Relaxed structures: InAs/In0.8125Ga0.1875As on In0.81Al0.19As(001)

Each layer is strained to the substrate's lattice, and an alloy is one quasirandom cell.

Bulk InAs, strained in its (001) plane (InAs), relaxed in r2SCAN+rVV10:
{"group": "I-4m2", "cell": {"a": 4.247, "c": 6.179}, "sites": [["As", "2d", 0, 0.5, 0.75], ["In", "2a", 0, 0, 0]]}

Bulk In0.8125Ga0.1875As, strained in its (001) plane (16 As, 3 Ga and 13 In atoms), relaxed in r2SCAN+rVV10:
32
Lattice="8.4938 0 0 0 8.4938 0 0 0 12.0025" pbc="T T T"
Ga 4.265 4.269 0.783
In 8.474 4.264 0.773
In 4.264 8.479 0.782
In 8.468 8.475 0.779
As 2.22 4.25 2.163
As 2.129 0.002 2.279
As 6.274 4.34 2.251
As 6.354 8.392 2.367
In 6.333 2.156 3.749
In 2.164 2.164 3.751
In 2.156 6.334 3.752
Ga 6.329 6.329 3.752
As 8.392 6.354 5.134
As 0.002 2.129 5.222
As 4.25 2.221 5.338
As 4.34 6.274 5.251
Ga 4.269 4.265 6.721
In 8.479 4.264 6.718
In 4.264 8.474 6.728
In 8.475 8.469 6.722
As 2.226 4.261 8.132
As 6.274 4.247 8.162
As 6.36 0.001 8.281
As 2.133 8.487 8.251
In 2.164 6.334 9.745
In 2.166 2.166 9.752
In 6.334 2.164 9.759
In 6.331 6.331 9.752
As 0.001 6.361 11.222
As 8.487 2.132 11.253
As 4.247 6.273 11.342
As 4.261 2.227 11.372

A superlattice of the two layers (48 As, 5 Ga and 43 In atoms), relaxed in r2SCAN:
96
Lattice="8.4938 0 0 0 8.4938 0 0 0 36.5393" pbc="T T T"
In 8.47 8.465 0.742
In 4.27 4.274 0.797
In 8.469 4.271 0.786
In 4.27 8.466 0.793
As 2.119 4.27 2.308
As 2.11 8.467 2.292
As 6.384 8.488 2.342
As 6.373 4.251 2.359
In 2.12 2.118 3.831
In 6.374 2.118 3.885
In 2.119 6.373 3.878
In 6.375 6.374 3.895
As 0.014 2.122 5.412
As 4.233 2.12 5.406
As 0.005 6.37 5.433
As 4.242 6.371 5.425
In 0.005 0.004 6.968
In 4.243 0.004 6.965
In 0.005 4.241 6.967
In 4.243 4.241 6.964
As 2.124 0 8.514
As 6.371 0.001 8.508
As 2.123 4.246 8.518
As 6.372 4.245 8.511
In 2.121 2.12 10.06
In 6.374 2.12 10.058
In 2.121 6.373 10.061
In 6.374 6.373 10.059
As 0.001 2.111 11.61
As 4.247 2.121 11.596
As 0.002 6.382 11.616
As 4.246 6.372 11.603
In 4.243 0.004 13.146
In 0.005 4.242 13.14
In 4.242 4.242 13.139
In 0.005 0.004 13.186
As 2.146 0.015 14.728
As 6.349 0.005 14.709
As 2.124 4.232 14.691
As 6.371 4.242 14.67
In 6.35 2.141 16.241
In 2.145 6.353 16.232
In 6.349 6.353 16.223
In 2.147 2.141 16.289
As 8.489 6.386 17.729
As 8.471 2.108 17.781
As 4.252 6.272 17.808
As 4.274 2.227 17.86
Ga 4.269 4.275 19.269
In 8.469 4.27 19.263
In 4.268 8.473 19.27
In 8.463 8.47 19.321
As 2.221 4.253 20.654
As 2.142 0.001 20.787
As 6.272 4.345 20.752
As 6.339 8.389 20.884
In 2.168 2.169 22.252
In 6.331 2.16 22.257
In 2.157 6.33 22.257
Ga 6.324 6.327 22.265
As 8.393 6.353 23.645
As 0.004 2.13 23.727
As 4.249 2.222 23.848
As 4.336 6.273 23.765
Ga 4.268 4.264 25.232
In 8.479 4.263 25.232
In 4.262 8.475 25.244
In 8.474 8.47 25.235
As 2.227 4.261 26.647
As 6.271 4.247 26.675
As 6.359 0.002 26.8
As 2.131 8.488 26.77
In 2.169 2.169 28.271
In 6.331 2.168 28.279
In 2.168 6.331 28.264
In 6.328 6.329 28.271
As 0.002 6.347 29.737
As 8.488 2.145 29.767
As 4.261 2.227 29.901
As 4.247 6.272 29.873
Ga 4.264 4.269 31.323
In 8.476 4.264 31.313
In 4.264 8.48 31.319
In 8.47 8.475 31.27
As 2.221 4.249 32.716
As 2.107 0.003 32.792
As 6.275 4.338 32.798
As 6.379 8.397 32.874
In 2.143 2.146 34.289
In 6.352 2.14 34.286
Ga 6.348 6.349 34.274
In 2.137 6.352 34.287
As 8.387 6.344 35.701
As 4.347 6.37 35.74
As 4.249 2.123 35.841
As 8.493 2.143 35.8
